Relaxed structures: Fm-3m BaF2(111) on P-3m1 CaMg2As2(0001)

1 cell of BaF2(111) on 1 of CaMg2As2(0001), with [1-10] along [11-20]; the film is strained by −0.4% and −0.4% in the plane and +0.4% along its normal. The learned potential PET-MAD placed the film on the substrate, for up to three pairs of terminations. DFT then relaxed up to 6 Å on each side of the interface, with the rest of the substrate held and the rest of the film rigid, and the same atoms of each slab alone.

The interface (6 As, 6 Ba, 3 Ca, 12 F and 6 Mg atoms), relaxed in r2SCAN+rVV10:
33
Lattice="4.3354 0 0 -2.1677 3.7546 0 0 0 53.76" pbc="T T F"
Mg 2.165 1.256 6.562
As -0.002 2.506 7.182
Ca 0.004 0.004 9.016
As 2.168 1.251 10.763
Mg 0 2.503 11.582
Mg 2.168 1.252 13.484
As 0 2.503 14.303
Ca 0 0 16.082
As 2.168 1.252 17.863
Mg 0 2.503 18.681
Mg 2.168 1.252 20.583
As 0 2.503 21.403
Ca 2.168 3.752 23.17
As 2.168 1.247 24.984
Mg 0.001 2.499 25.669
F 0 2.497 27.651
Ba 2.169 1.244 28.513
F 2.169 3.747 29.414
F 2.17 1.24 31.195
Ba 2.171 3.742 32.093
F 0.003 2.49 32.993
F 2.171 3.742 34.766
Ba 0.003 2.49 35.664
F 2.171 1.239 36.562
F 0.003 2.49 38.335
Ba 2.171 1.239 39.233
F 2.171 3.742 40.131
F 2.171 1.239 41.904
Ba 2.167 3.741 42.813
F 0.004 2.492 43.73
F 2.17 3.738 45.462
Ba 0 2.485 46.379
F 2.171 1.237 47.215

The strained slab of Fm-3m BaF2(111) alone (6 Ba and 12 F atoms), relaxed in r2SCAN+rVV10:
18
Lattice="4.3354 0 0 -2.1677 3.7546 0 0 0 33.6" pbc="T T F"
F 0.008 2.476 7.033
Ba 2.175 1.225 7.866
F 2.176 3.728 8.783
F 2.176 1.228 10.519
Ba 2.175 3.73 11.437
F 0.01 2.479 12.345
F 2.177 3.731 14.118
Ba 0.01 2.479 15.016
F 2.177 1.228 15.914
F 0.01 2.479 17.687
Ba 2.177 1.228 18.585
F 2.177 3.731 19.483
F 2.177 1.228 21.256
Ba 2.173 3.73 22.165
F 0.01 2.481 23.082
F 2.176 3.727 24.815
Ba 0.007 2.474 25.731
F 2.178 1.226 26.567
